Relaxed structures: P-3m1 HfSe2(0001) on P-3m1 Ba5Ta4O15(0001)

7 cells of HfSe2(0001) on 3 of Ba5Ta4O15(0001), with [5-4-10] along [1-100]; the film is strained by +0.8% and +0.8% in the plane and −0.6% along its normal. The learned potential PET-MAD placed the film on the substrate, for up to three pairs of terminations. DFT then relaxed up to 6 Å on each side of the interface, with the rest of the substrate held and the rest of the film rigid, and the same atoms of each slab alone.

The interface (30 Ba, 28 Hf, 90 O, 56 Se and 24 Ta atoms), relaxed in r2SCAN+rVV10:
228
Lattice="0 10.0095 0 -8.6685 -5.0047 0 0 0 60.48" pbc="T T F"
Ba -8.667 -1.664 7.074
Ba -2.888 -1.664 7.074
Ba -5.778 3.341 7.074
O -7.263 -4.183 7.386
O -5.778 -1.631 7.393
O -7.197 0.809 7.39
O -4.373 0.821 7.386
O -1.418 0.809 7.39
O -8.667 3.374 7.393
O -2.888 3.374 7.393
O -4.308 5.813 7.39
O -1.484 5.826 7.386
Ta -5.781 0.002 8.236
Ta -0.002 0.002 8.236
Ta -2.891 5.006 8.236
Ba -5.78 -3.336 9.403
Ba -2.891 1.669 9.403
Ba -0.002 6.674 9.403
O -7.253 -0.853 9.706
O -4.303 -0.851 9.704
O -5.78 1.703 9.707
O -0.001 1.703 9.707
O -7.193 4.154 9.704
O -4.363 4.152 9.706
O -1.414 4.154 9.704
O -2.891 6.708 9.707
O -1.474 9.156 9.706
Ta -2.889 -1.667 10.75
Ta -5.779 3.337 10.75
Ta 0 3.337 10.75
O -7.224 -2.502 11.974
O -4.334 -2.502 11.974
Ba -5.779 0 11.974
O -2.889 0 11.974
Ba 0 0 11.974
O -7.224 2.502 11.974
O -4.334 2.502 11.974
O -1.445 2.502 11.974
O -5.779 5.005 11.974
Ba -2.889 5.005 11.974
O 0 5.005 11.974
O -1.445 7.507 11.974
Ta -5.779 -3.337 13.198
Ta -2.889 1.668 13.198
Ta 0 6.673 13.198
O -7.21 -4.162 14.227
O -5.779 -1.685 14.227
O -7.238 0.842 14.227
O -4.32 0.842 14.227
O -1.459 0.842 14.227
O -2.889 3.32 14.227
O -4.348 5.847 14.227
O -1.431 5.847 14.227
O 0 8.325 14.227
Ba -2.889 -1.668 14.472
Ba -5.779 3.337 14.472
Ba 0 3.337 14.472
Ta -5.779 0 15.676
Ta 0 0 15.676
Ta -2.889 5.005 15.676
O -7.203 -0.822 16.532
O -4.355 -0.822 16.532
O -1.424 -0.822 16.532
O -5.779 1.644 16.532
O 0 1.644 16.532
O -7.245 4.183 16.532
O -4.313 4.183 16.532
O -1.466 4.183 16.532
O -2.889 6.649 16.532
Ba -5.779 -3.337 17.061
Ba -2.889 1.668 17.061
Ba 0 6.673 17.061
Ba -2.889 -1.668 18.67
Ba -5.779 3.337 18.67
Ba 0 3.337 18.67
O -7.245 -4.183 19.199
O -5.779 -1.644 19.199
O -7.203 0.822 19.199
O -4.355 0.822 19.199
O -1.424 0.822 19.199
O -2.889 3.361 19.199
O -4.313 5.827 19.199
O -1.466 5.827 19.199
O 0 8.365 19.199
Ta -5.779 0 20.056
Ta 0 0 20.056
Ta -2.889 5.005 20.056
Ba -5.779 -3.337 21.259
Ba -2.889 1.668 21.259
Ba 0 6.673 21.259
O -7.238 -0.842 21.504
O -4.32 -0.842 21.504
O -1.459 -0.842 21.504
O -5.779 1.684 21.504
O 0 1.685 21.504
O -7.21 4.162 21.504
O -4.348 4.163 21.504
O -1.431 4.162 21.504
O -2.889 6.689 21.504
Ta -2.889 -1.668 22.533
Ta -5.779 3.337 22.533
Ta 0 3.337 22.533
O -7.224 -2.502 23.757
O -4.334 -2.502 23.757
Ba -5.779 0 23.757
O -2.889 0 23.757
Ba 0 0 23.757
O -7.224 2.502 23.757
O -4.334 2.502 23.757
O -1.445 2.502 23.757
O -5.779 5.005 23.757
Ba -2.889 5.005 23.757
O 0 5.005 23.757
O -1.445 7.507 23.757
Ta -5.779 -3.336 24.975
Ta -2.889 1.669 24.965
Ta 0 6.673 24.975
O -5.834 -1.701 26.024
O -4.283 0.813 26.021
O -7.229 0.885 26.025
O -1.452 0.892 26.024
O -2.936 3.302 26.027
O -7.17 5.807 26.025
O -1.395 5.82 26.026
O -4.335 5.9 26.021
O -0.037 8.311 26.022
Ba -2.89 -1.668 26.317
Ba -5.776 3.338 26.326
Ba -0.001 3.338 26.33
Ta -5.793 0.004 27.488
Ta -8.652 4.993 27.488
Ta -2.893 5.016 27.493
O -8.483 -3.391 28.339
O -4.467 -0.965 28.327
O -1.483 -0.671 28.332
O -5.599 1.622 28.339
O -1.577 4.051 28.346
O -4.39 4.369 28.342
O -7.273 -0.653 28.362
O -7.354 4.03 28.363
O -2.715 6.633 28.354
Ba -2.877 1.652 28.544
Ba -5.777 -3.319 28.678
Ba -0.017 6.679 28.689
Se -8.024 -2.391 31.713
Se -4.306 -1.658 31.723
Se -6.76 1.179 31.727
Se -5.53 4.752 31.732
Se -1.842 5.466 31.719
Se -0.586 9.066 31.71
Se -3.073 1.912 31.821
Hf -5.957 -3.099 33.269
Hf -8.438 -0.245 33.26
Hf -4.732 0.45 33.317
Hf -0.968 1.18 33.296
Hf -7.199 3.327 33.263
Hf -3.482 4.079 33.317
Hf -2.232 7.627 33.254
Se -6.384 -0.967 34.836
Se -2.643 -0.255 34.826
Se -5.141 2.622 34.831
Se -1.4 3.334 34.83
Se -7.591 5.469 34.832
Se -3.887 6.215 34.832
Se -0.176 6.905 34.812
Se -8.021 -2.386 37.927
Se -4.306 -1.671 37.927
Se -6.783 1.188 37.927
Se -3.068 1.903 37.927
Se -5.544 4.763 37.927
Se -1.829 5.478 37.927
Se -0.591 9.053 37.927
Hf -5.957 -3.1 39.468
Hf -8.434 -0.241 39.468
Hf -4.719 0.474 39.468
Hf -1.004 1.189 39.468
Hf -7.195 3.334 39.468
Hf -3.48 4.049 39.468
Hf -2.242 7.624 39.468
Se -6.369 -0.956 41.01
Se -2.654 -0.241 41.01
Se -5.131 2.619 41.01
Se -1.416 3.334 41.01
Se -7.607 5.479 41.01
Se -3.892 6.194 41.01
Se -0.177 6.909 41.01
Se -8.021 -2.386 44.078
Se -4.306 -1.671 44.078
Se -6.783 1.188 44.078
Se -3.068 1.903 44.078
Se -5.544 4.763 44.078
Se -1.829 5.478 44.078
Se -0.591 9.053 44.078
Hf -5.957 -3.1 45.62
Hf -8.434 -0.241 45.62
Hf -4.719 0.474 45.62
Hf -1.004 1.189 45.62
Hf -7.195 3.334 45.62
Hf -3.48 4.049 45.62
Hf -2.242 7.624 45.62
Se -6.369 -0.956 47.161
Se -2.654 -0.241 47.161
Se -5.131 2.619 47.161
Se -1.416 3.334 47.161
Se -7.607 5.479 47.161
Se -3.892 6.194 47.161
Se -0.177 6.909 47.161
Se -8.02 -2.382 50.255
Se -4.305 -1.668 50.255
Se -6.782 1.192 50.255
Se -3.067 1.907 50.255
Se -5.544 4.767 50.255
Se -1.829 5.482 50.255
Se -0.59 9.057 50.255
Hf -5.948 -3.098 51.795
Hf -8.424 -0.238 51.795
Hf -4.709 0.477 51.795
Hf -0.994 1.191 51.795
Hf -7.186 3.336 51.795
Hf -3.471 4.051 51.795
Hf -2.233 7.626 51.795
Se -6.368 -0.955 53.336
Se -2.653 -0.24 53.336
Se -5.13 2.62 53.336
Se -1.415 3.335 53.336
Se -7.606 5.48 53.336
Se -3.891 6.195 53.336
Se -0.176 6.91 53.336

The strained slab of P-3m1 HfSe2(0001) alone (28 Hf and 56 Se atoms), relaxed in r2SCAN+rVV10:
84
Lattice="0 10.0095 0 -8.6685 -5.0047 0 0 0 35.84" pbc="T T F"
Se -8.028 -2.376 7.117
Se -4.313 -1.661 7.117
Se -6.79 1.199 7.117
Se -3.075 1.914 7.117
Se -5.551 4.774 7.117
Se -1.837 5.489 7.117
Se -0.598 9.064 7.117
Hf -5.964 -3.092 8.663
Hf -8.441 -0.232 8.662
Hf -4.725 0.483 8.663
Hf -1.01 1.198 8.663
Hf -7.202 3.342 8.662
Hf -3.487 4.058 8.663
Hf -2.248 7.632 8.662
Se -6.376 -0.946 10.208
Se -2.661 -0.232 10.208
Se -5.138 2.628 10.208
Se -1.422 3.344 10.208
Se -7.614 5.488 10.208
Se -3.899 6.203 10.208
Se -0.184 6.918 10.208
Se -8.023 -2.378 13.31
Se -4.308 -1.663 13.31
Se -6.785 1.197 13.31
Se -3.07 1.912 13.31
Se -5.547 4.772 13.31
Se -1.831 5.487 13.31
Se -0.593 9.062 13.31
Hf -5.959 -3.092 14.852
Hf -8.436 -0.232 14.852
Hf -4.721 0.483 14.852
Hf -1.006 1.198 14.852
Hf -7.198 3.343 14.852
Hf -3.482 4.058 14.852
Hf -2.244 7.632 14.852
Se -6.372 -0.947 16.394
Se -2.656 -0.232 16.394
Se -5.133 2.627 16.394
Se -1.418 3.342 16.394
Se -7.61 5.487 16.394
Se -3.895 6.202 16.394
Se -0.18 6.917 16.394
Se -8.023 -2.378 19.462
Se -4.308 -1.663 19.462
Se -6.785 1.197 19.462
Se -3.07 1.912 19.462
Se -5.547 4.772 19.462
Se -1.831 5.487 19.462
Se -0.593 9.062 19.462
Hf -5.959 -3.092 21.003
Hf -8.436 -0.232 21.003
Hf -4.721 0.483 21.003
Hf -1.006 1.198 21.003
Hf -7.198 3.343 21.003
Hf -3.482 4.058 21.003
Hf -2.244 7.632 21.003
Se -6.372 -0.947 22.545
Se -2.656 -0.232 22.545
Se -5.133 2.627 22.545
Se -1.418 3.342 22.545
Se -7.61 5.487 22.545
Se -3.895 6.202 22.545
Se -0.18 6.917 22.545
Se -8.023 -2.374 25.639
Se -4.308 -1.659 25.639
Se -6.784 1.201 25.639
Se -3.069 1.916 25.639
Se -5.546 4.776 25.639
Se -1.831 5.491 25.639
Se -0.592 9.066 25.639
Hf -5.95 -3.09 27.178
Hf -8.427 -0.23 27.178
Hf -4.712 0.485 27.178
Hf -0.997 1.2 27.178
Hf -7.188 3.345 27.178
Hf -3.473 4.06 27.178
Hf -2.235 7.635 27.178
Se -6.37 -0.946 28.719
Se -2.655 -0.231 28.719
Se -5.132 2.629 28.719
Se -1.417 3.344 28.719
Se -7.609 5.489 28.719
Se -3.894 6.204 28.719
Se -0.179 6.919 28.719
